Relaxed structures: Ca2Cu3O5

In Ca2Cu3O5, a fraction x of the Cu atoms was replaced by Co. Every composition used one cell of 10 atoms with 3 of these sites, and the atoms and the lattice relaxed.

Ca2Cu3O5 (Cmmm), relaxed in PBEsol (VASP):
{"group": "Cmmm", "cell": {"a": 3.844, "b": 19.031, "c": 3.183}, "sites": [["Ca", "4i", 0, 0.0997, 0], ["Cu", "2c", 0, 0.5, 0.5], ["Cu", "4j", 0, 0.3001, 0.5], ["O", "2d", 0, 0, 0.5], ["O", "4j", 0, 0.1996, 0.5], ["O", "4j", 0, 0.3987, 0.5]]}

Ca2CoCu2O5 (Cmmm), spin-polarized, relaxed in PBEsol (VASP):
{"group": "Cmmm", "cell": {"a": 3.829, "b": 18.926, "c": 3.182}, "sites": [["Ca", "4i", 0, 0.1012, 0], ["Co", "2c", 0, 0.5, 0.5], ["Cu", "4j", 0, 0.3007, 0.5], ["O", "2d", 0, 0, 0.5], ["O", "4j", 0, 0.1987, 0.5], ["O", "4j", 0, 0.4018, 0.5]]}

Ca2Co2CuO5 (Amm2), spin-polarized, relaxed in PBEsol (VASP) (doubtful):
{"group": "Amm2", "cell": {"a": 3.189, "b": 3.758, "c": 18.937}, "sites": [["Ca", "2a", 0, 0, 0.1], ["Ca", "2a", 0, 0, 0.9004], ["Co", "2b", 0.5, 0, 0.5023], ["Co", "2b", 0.5, 0, 0.6967], ["Cu", "2b", 0.5, 0, 0.3012], ["O", "2b", 0.5, 0, 0.0011], ["O", "2b", 0.5, 0, 0.1982], ["O", "2b", 0.5, 0, 0.4035], ["O", "2b", 0.5, 0, 0.6001], ["O", "2b", 0.5, 0, 0.7965]]}

Ca2Co3O5 (Cmmm), spin-polarized, unstable to distortion according to a learned potential, relaxed in PBEsol (VASP):
{"group": "Cmmm", "cell": {"a": 3.75, "b": 18.671, "c": 3.191}, "sites": [["Ca", "4i", 0, 0.0994, 0], ["Co", "2c", 0, 0.5, 0.5], ["Co", "4j", 0, 0.3021, 0.5], ["O", "2d", 0, 0, 0.5], ["O", "4j", 0, 0.2017, 0.5], ["O", "4j", 0, 0.4009, 0.5]]}
